Relaxed structures from a DFT study of Al(C2H5)(acac) adsorbed on Al/Ni-terminated NiAl(110)

They can include metastable forms and reference structures, such as a clean host or a free molecule. Learned potentials proposed many of the starting structures, and made any amorphous part.

A slab (Al57C7H12Ni56O2), relaxed in rev-vdW-DF2 with the first 56 atoms held:
134
Lattice="14.112 0 0 -4.704 11.6418 0 0 0 25" pbc="T T F"
Ni 0 0 6
Ni 7.056 0 6
Al 4.704 0.832 6
Al 11.76 0.832 6
Ni 2.352 1.663 6
Ni 9.408 1.663 6
Al 0 2.495 6
Al 7.056 2.495 6
Ni 4.704 3.326 6
Ni 11.76 3.326 6
Al 2.352 4.158 6
Al 9.408 4.158 6
Ni 0 4.989 6
Ni 7.056 4.989 6
Al -2.352 5.821 6
Al 4.704 5.821 6
Ni 2.352 6.652 6
Ni 9.408 6.652 6
Al 0 7.484 6
Al 7.056 7.484 6
Ni -2.352 8.316 6
Ni 4.704 8.316 6
Al 2.352 9.147 6
Al 9.408 9.147 6
Ni 0 9.979 6
Ni 7.056 9.979 6
Al -2.352 10.81 6
Al 4.704 10.81 6
Ni 3.528 0 8.037
Ni 10.584 0 8.037
Al 1.176 0.832 8.037
Al 8.232 0.832 8.037
Ni 5.88 1.663 8.037
Ni 12.936 1.663 8.037
Al 3.528 2.495 8.037
Al 10.584 2.495 8.037
Ni 1.176 3.326 8.037
Ni 8.232 3.326 8.037
Al -1.176 4.158 8.037
Al 5.88 4.158 8.037
Ni 3.528 4.989 8.037
Ni 10.584 4.989 8.037
Al 1.176 5.821 8.037
Al 8.232 5.821 8.037
Ni -1.176 6.652 8.037
Ni 5.88 6.652 8.037
Al 3.528 7.484 8.037
Al 10.584 7.484 8.037
Ni 1.176 8.316 8.037
Ni 8.232 8.316 8.037
Al -1.176 9.147 8.037
Al 5.88 9.147 8.037
Ni -3.528 9.979 8.037
Ni 3.528 9.979 8.037
Al 1.176 10.81 8.037
Al 8.232 10.81 8.037
Ni 14.109 0.003 10.042
Ni 2.347 1.661 10.04
Ni 9.408 1.657 10.042
Ni 4.702 3.325 10.038
Ni 11.76 3.328 10.043
Ni 0.003 4.999 10.046
Ni 7.061 4.994 10.038
Ni 2.354 6.656 10.047
Ni 9.413 6.652 10.041
Ni -2.35 8.312 10.041
Ni 7.049 9.983 10.046
Ni 2.358 11.633 10.043
Al 4.7 0.837 10.069
Al 11.759 0.833 10.074
Al -0.001 2.5 10.077
Al 7.059 2.495 10.067
Al 2.347 4.157 10.067
Al 9.409 4.155 10.075
Al -2.348 5.822 10.077
Al 4.707 5.816 10.067
Al 0.012 7.491 10.1
Al 7.059 7.491 10.066
Ni 4.695 8.318 10.051
Al 2.348 9.143 10.058
Al 9.406 9.148 10.075
Ni 0.003 9.973 10.051
Al -2.356 10.807 10.068
Al 4.695 10.803 10.098
Ni 3.506 0.001 11.991
Ni 10.589 0.009 12.004
Ni 5.884 1.688 11.989
Ni 12.935 1.668 12.001
Ni 1.178 3.335 12.001
Ni 8.229 3.321 11.999
Ni 3.522 4.971 11.986
Ni 10.584 4.989 11.998
Ni 5.901 6.65 11.981
Ni -1.177 6.655 12.008
Ni 8.228 8.315 11.999
Ni -3.532 9.982 11.998
Ni 1.239 8.371 12.068
Ni 3.445 9.932 12.055
Al 1.145 10.867 12.14
Al 1.167 0.837 12.199
Al 8.228 0.825 12.19
Al 3.526 2.491 12.197
Al 10.582 2.499 12.191
Al -1.174 4.162 12.2
Al 5.881 4.163 12.184
Al 1.178 5.836 12.202
Al 8.24 5.818 12.192
Al 3.559 7.436 12.18
Al 10.583 7.487 12.199
Al -1.181 9.145 12.182
Al 5.87 9.153 12.197
Al 8.229 10.811 12.195
Al 2.45 9.223 14.365
H 5.7 6.185 14.695
H 10.53 0.411 14.893
O 3.533 7.813 14.913
H -0.248 11.017 14.862
H 0.078 8.497 15.128
O 3.52 10.534 15.136
C 4.726 7.907 15.425
C 0.828 9.211 15.508
C 4.731 10.385 15.555
C 5.418 6.613 15.679
C 5.358 9.13 15.679
C 0.187 10.579 15.777
C 5.475 11.639 15.861
H 4.724 5.898 16.145
H 6.373 9.105 16.073
H 0.921 11.306 16.16
H 9.509 0.743 16.308
H 6.323 6.73 16.286
H 1.202 8.779 16.459
H -0.631 10.514 16.514
H 6.351 11.469 16.498

A slab (Al57C7H12Ni56O2), relaxed in rev-vdW-DF2 with the first 56 atoms held:
134
Lattice="14.112 0 0 -4.704 11.6418 0 0 0 25" pbc="T T F"
Ni 0 0 6
Ni 7.056 0 6
Al 4.704 0.832 6
Al 11.76 0.832 6
Ni 2.352 1.663 6
Ni 9.408 1.663 6
Al 0 2.495 6
Al 7.056 2.495 6
Ni 4.704 3.326 6
Ni 11.76 3.326 6
Al 2.352 4.158 6
Al 9.408 4.158 6
Ni 0 4.989 6
Ni 7.056 4.989 6
Al -2.352 5.821 6
Al 4.704 5.821 6
Ni 2.352 6.652 6
Ni 9.408 6.652 6
Al 0 7.484 6
Al 7.056 7.484 6
Ni -2.352 8.316 6
Ni 4.704 8.316 6
Al 2.352 9.147 6
Al 9.408 9.147 6
Ni 0 9.979 6
Ni 7.056 9.979 6
Al -2.352 10.81 6
Al 4.704 10.81 6
Ni 3.528 0 8.037
Ni 10.584 0 8.037
Al 1.176 0.832 8.037
Al 8.232 0.832 8.037
Ni 5.88 1.663 8.037
Ni 12.936 1.663 8.037
Al 3.528 2.495 8.037
Al 10.584 2.495 8.037
Ni 1.176 3.326 8.037
Ni 8.232 3.326 8.037
Al -1.176 4.158 8.037
Al 5.88 4.158 8.037
Ni 3.528 4.989 8.037
Ni 10.584 4.989 8.037
Al 1.176 5.821 8.037
Al 8.232 5.821 8.037
Ni -1.176 6.652 8.037
Ni 5.88 6.652 8.037
Al 3.528 7.484 8.037
Al 10.584 7.484 8.037
Ni 1.176 8.316 8.037
Ni 8.232 8.316 8.037
Al -1.176 9.147 8.037
Al 5.88 9.147 8.037
Ni -3.528 9.979 8.037
Ni 3.528 9.979 8.037
Al 1.176 10.81 8.037
Al 8.232 10.81 8.037
Ni 0.005 0.01 10.032
Al 4.689 0.821 10.042
Ni 2.352 1.666 10.038
Al 0.015 2.512 10.038
Ni 4.688 3.331 10.036
Ni 0.001 4.996 10.034
Ni 7.06 4.98 10.038
Ni 2.353 6.649 10.045
Ni 9.413 6.665 10.042
Ni -2.351 8.322 10.046
Ni 4.696 8.319 10.038
Al 2.336 9.134 10.043
Ni -0.009 9.97 10.027
Al 11.747 0.827 10.098
Al 7.042 2.488 10.059
Ni 11.753 3.319 10.08
Al 2.349 4.162 10.07
Al 9.417 4.174 10.056
Al -2.343 5.83 10.058
Al 4.703 5.824 10.073
Al -0.002 7.481 10.068
Al 7.051 7.486 10.067
Al 9.41 9.147 10.069
Ni 7.044 9.993 10.059
Al -2.352 10.812 10.063
Al 4.726 10.831 10.137
Ni 2.357 11.638 10.069
Ni 9.409 1.672 10.165
Ni 5.79 1.662 11.943
Ni 13.026 1.699 11.938
Ni 3.529 0.003 11.986
Ni 1.171 3.326 11.99
Ni 8.191 3.389 11.969
Ni 3.525 4.986 11.997
Ni 10.603 5.043 11.973
Ni -1.174 6.668 11.998
Ni 5.875 6.653 11.995
Ni 1.171 8.297 11.993
Ni 8.225 8.3 11.993
Ni 3.462 9.912 11.953
Ni -3.501 9.98 11.993
Al 8.295 10.772 12.133
Ni 10.741 0.01 12.205
Al 1.208 0.828 12.187
Al 8.142 0.795 12.21
Al 3.501 2.504 12.207
Al 10.61 2.56 12.239
Al -1.156 4.191 12.186
Al 5.872 4.159 12.193
Al 1.174 5.816 12.2
Al 8.228 5.827 12.196
Al 3.525 7.465 12.206
Al 10.583 7.503 12.202
Al -1.169 9.148 12.202
Al 5.868 9.136 12.178
Al 1.133 10.783 12.159
O 7.968 0.989 14.123
O 10.366 2.169 14.058
C 10.823 0.759 14.152
Al 8.595 2.765 14.245
H 12.889 1.464 14.319
C 12.175 0.817 14.854
C 5.192 11.548 14.917
H 7.915 11.455 14.943
C 8.558 0.047 14.966
H 2.217 10.328 15.098
H 5.652 10.756 15.515
C 2.888 10.896 15.768
H 12.037 1.231 15.871
C 8.194 3.663 15.944
H 8.529 4.712 15.853
H 7.095 3.714 16.048
H 3.409 10.188 16.425
H 2.252 11.556 16.38
H 9.924 2.973 17.105
C 8.826 3.009 17.183
H 8.48 1.973 17.321
H 8.582 3.558 18.107

A slab (Al57C7H12Ni56O2), relaxed in rev-vdW-DF2 with the first 56 atoms held:
134
Lattice="14.112 0 0 -4.704 11.6418 0 0 0 25" pbc="T T F"
Ni 0 0 6
Ni 7.056 0 6
Al 4.704 0.832 6
Al 11.76 0.832 6
Ni 2.352 1.663 6
Ni 9.408 1.663 6
Al 0 2.495 6
Al 7.056 2.495 6
Ni 4.704 3.326 6
Ni 11.76 3.326 6
Al 2.352 4.158 6
Al 9.408 4.158 6
Ni 0 4.989 6
Ni 7.056 4.989 6
Al -2.352 5.821 6
Al 4.704 5.821 6
Ni 2.352 6.652 6
Ni 9.408 6.652 6
Al 0 7.484 6
Al 7.056 7.484 6
Ni -2.352 8.316 6
Ni 4.704 8.316 6
Al 2.352 9.147 6
Al 9.408 9.147 6
Ni 0 9.979 6
Ni 7.056 9.979 6
Al -2.352 10.81 6
Al 4.704 10.81 6
Ni 3.528 0 8.037
Ni 10.584 0 8.037
Al 1.176 0.832 8.037
Al 8.232 0.832 8.037
Ni 5.88 1.663 8.037
Ni 12.936 1.663 8.037
Al 3.528 2.495 8.037
Al 10.584 2.495 8.037
Ni 1.176 3.326 8.037
Ni 8.232 3.326 8.037
Al -1.176 4.158 8.037
Al 5.88 4.158 8.037
Ni 3.528 4.989 8.037
Ni 10.584 4.989 8.037
Al 1.176 5.821 8.037
Al 8.232 5.821 8.037
Ni -1.176 6.652 8.037
Ni 5.88 6.652 8.037
Al 3.528 7.484 8.037
Al 10.584 7.484 8.037
Ni 1.176 8.316 8.037
Ni 8.232 8.316 8.037
Al -1.176 9.147 8.037
Al 5.88 9.147 8.037
Ni -3.528 9.979 8.037
Ni 3.528 9.979 8.037
Al 1.176 10.81 8.037
Al 8.232 10.81 8.037
Ni 2.353 1.665 10.042
Ni 9.41 1.662 10.04
Ni 4.704 3.327 10.042
Ni 11.762 3.328 10.041
Ni 0.001 4.989 10.043
Ni 7.052 4.992 10.049
Ni 2.354 6.654 10.045
Ni 9.401 6.664 10.046
Ni -2.355 8.319 10.046
Ni 4.705 8.315 10.046
Ni 0 9.977 10.042
Ni -4.702 11.636 10.045
Ni 2.35 11.639 10.042
Al 4.704 0.832 10.075
Al 11.764 0.829 10.069
Al 0 2.492 10.076
Al 7.054 2.493 10.072
Al 2.353 4.16 10.076
Al 9.41 4.156 10.069
Al -2.352 5.824 10.069
Al 4.704 5.822 10.08
Al -0.001 7.483 10.076
Al 7.051 7.481 10.062
Al 2.352 9.146 10.073
Al 9.405 9.144 10.085
Ni 7.062 9.963 10.053
Al -2.348 10.813 10.07
Al 4.704 10.811 10.069
Ni 3.53 0 12.003
Ni 10.584 0.008 11.988
Ni 5.879 1.662 11.999
Ni 12.933 1.657 12.001
Ni 1.177 3.328 11.999
Ni 8.229 3.321 11.994
Ni 3.53 4.992 12.004
Ni 10.599 4.984 11.99
Ni -1.181 6.65 12
Ni 5.891 6.661 12.008
Ni 1.179 8.315 11.998
Ni -3.51 9.988 11.992
Ni 3.526 9.98 11.996
Ni 8.194 8.269 12.058
Al 1.177 0.836 12.189
Al 8.231 0.832 12.187
Al 3.528 2.495 12.199
Al 10.584 2.496 12.195
Al -1.172 4.153 12.198
Al 5.877 4.154 12.196
Al 1.176 5.822 12.198
Al 8.256 5.796 12.158
Al 3.53 7.485 12.205
Al 10.578 7.483 12.195
Al -1.17 9.144 12.194
Al 5.87 9.165 12.188
Al 1.175 10.81 12.199
Al 8.235 10.8 12.187
Al 7.799 7.845 14.43
H 5.433 11.554 14.767
H 8.05 5.33 15.037
H -2.799 10.408 14.994
H 6.377 5.862 15.135
O 6.619 9.121 15.076
O 9.284 8.587 15.249
C 7.411 6.159 15.393
C 6.955 10.298 15.51
C 9.387 9.817 15.624
C 8.288 10.692 15.708
C 5.828 11.241 15.754
C -3.346 10.286 15.949
H 13.175 0.068 16.047
H 10.841 0.492 16.31
H 5.009 10.723 16.272
H -2.814 9.518 16.527
H -3.338 11.244 16.481
C 7.562 6.326 16.915
H 8.595 6.586 17.191
H 6.911 7.127 17.299
H 7.298 5.405 17.46

A slab (Al57C7H12Ni56O2), relaxed in rev-vdW-DF2 with the first 56 atoms held:
134
Lattice="14.112 0 0 -4.704 11.6418 0 0 0 25" pbc="T T F"
Ni 0 0 6
Ni 7.056 0 6
Al 4.704 0.832 6
Al 11.76 0.832 6
Ni 2.352 1.663 6
Ni 9.408 1.663 6
Al 0 2.495 6
Al 7.056 2.495 6
Ni 4.704 3.326 6
Ni 11.76 3.326 6
Al 2.352 4.158 6
Al 9.408 4.158 6
Ni 0 4.989 6
Ni 7.056 4.989 6
Al -2.352 5.821 6
Al 4.704 5.821 6
Ni 2.352 6.652 6
Ni 9.408 6.652 6
Al 0 7.484 6
Al 7.056 7.484 6
Ni -2.352 8.316 6
Ni 4.704 8.316 6
Al 2.352 9.147 6
Al 9.408 9.147 6
Ni 0 9.979 6
Ni 7.056 9.979 6
Al -2.352 10.81 6
Al 4.704 10.81 6
Ni 3.528 0 8.037
Ni 10.584 0 8.037
Al 1.176 0.832 8.037
Al 8.232 0.832 8.037
Ni 5.88 1.663 8.037
Ni 12.936 1.663 8.037
Al 3.528 2.495 8.037
Al 10.584 2.495 8.037
Ni 1.176 3.326 8.037
Ni 8.232 3.326 8.037
Al -1.176 4.158 8.037
Al 5.88 4.158 8.037
Ni 3.528 4.989 8.037
Ni 10.584 4.989 8.037
Al 1.176 5.821 8.037
Al 8.232 5.821 8.037
Ni -1.176 6.652 8.037
Ni 5.88 6.652 8.037
Al 3.528 7.484 8.037
Al 10.584 7.484 8.037
Ni 1.176 8.316 8.037
Ni 8.232 8.316 8.037
Al -1.176 9.147 8.037
Al 5.88 9.147 8.037
Ni -3.528 9.979 8.037
Ni 3.528 9.979 8.037
Al 1.176 10.81 8.037
Al 8.232 10.81 8.037
Ni 0.001 -0.001 10.039
Ni 7.056 0.003 10.042
Ni 2.353 1.666 10.041
Ni 9.408 1.664 10.042
Ni 4.704 3.326 10.043
Ni 11.756 3.329 10.049
Ni -0.007 5.001 10.046
Ni 7.058 4.991 10.045
Ni 2.349 6.657 10.047
Ni 9.409 6.652 10.046
Ni 4.704 8.315 10.043
Ni 0.001 9.974 10.045
Ni 7.053 9.976 10.041
Al 4.704 0.83 10.076
Al 11.758 0.831 10.072
Al 0.002 2.494 10.069
Al 7.057 2.497 10.076
Al 2.352 4.161 10.069
Al 9.407 4.159 10.079
Al 4.703 5.82 10.076
Al 11.755 5.818 10.062
Al -0.003 7.482 10.085
Al 7.055 7.483 10.073
Ni -2.346 8.301 10.052
Al 9.407 9.148 10.068
Al 2.355 9.15 10.071
Al -2.348 10.808 10.069
Al 4.703 10.811 10.075
Ni 10.582 -0.001 11.999
Ni 5.88 1.665 11.999
Ni 12.933 1.66 11.995
Ni 1.19 3.322 11.991
Ni 8.234 3.33 12.004
Ni 3.523 4.988 12
Ni 10.594 4.998 12.008
Ni 5.882 6.653 11.998
Ni 1.192 8.326 11.993
Ni 8.23 8.318 11.995
Ni -3.53 9.987 11.987
Ni 3.529 9.98 12.003
Ni -1.18 11.636 12.001
Ni -1.214 6.609 12.059
Al 1.175 0.834 12.195
Al 8.232 0.833 12.199
Al 3.532 2.491 12.198
Al 10.581 2.492 12.196
Al -1.153 4.135 12.16
Al 5.88 4.16 12.198
Al 1.17 5.821 12.196
Al 8.233 5.823 12.205
Al 3.533 7.482 12.195
Al 10.573 7.502 12.187
Al -1.175 9.139 12.187
Al 5.879 9.147 12.199
Al 1.176 10.816 12.189
Al 8.229 10.812 12.186
Al -1.61 6.199 14.433
H 10.071 9.875 14.76
H 1.865 8.798 15.007
H -1.325 3.69 15.052
H 11.106 4.198 15.139
O -2.816 7.456 15.069
O -0.144 6.969 15.258
C 12.134 4.511 15.401
C -2.503 8.639 15.505
C -0.064 8.203 15.628
C -1.179 9.058 15.706
C -3.648 9.56 15.748
C 1.305 8.698 15.957
H -1.016 10.081 16.042
H 9.649 9.024 16.255
H -3.36 10.454 16.313
H 1.293 9.67 16.463
H 1.837 7.952 16.564
C -1.838 4.688 16.922
H -0.81 4.966 17.202
H 11.608 5.48 17.299
H 12.023 3.765 17.47
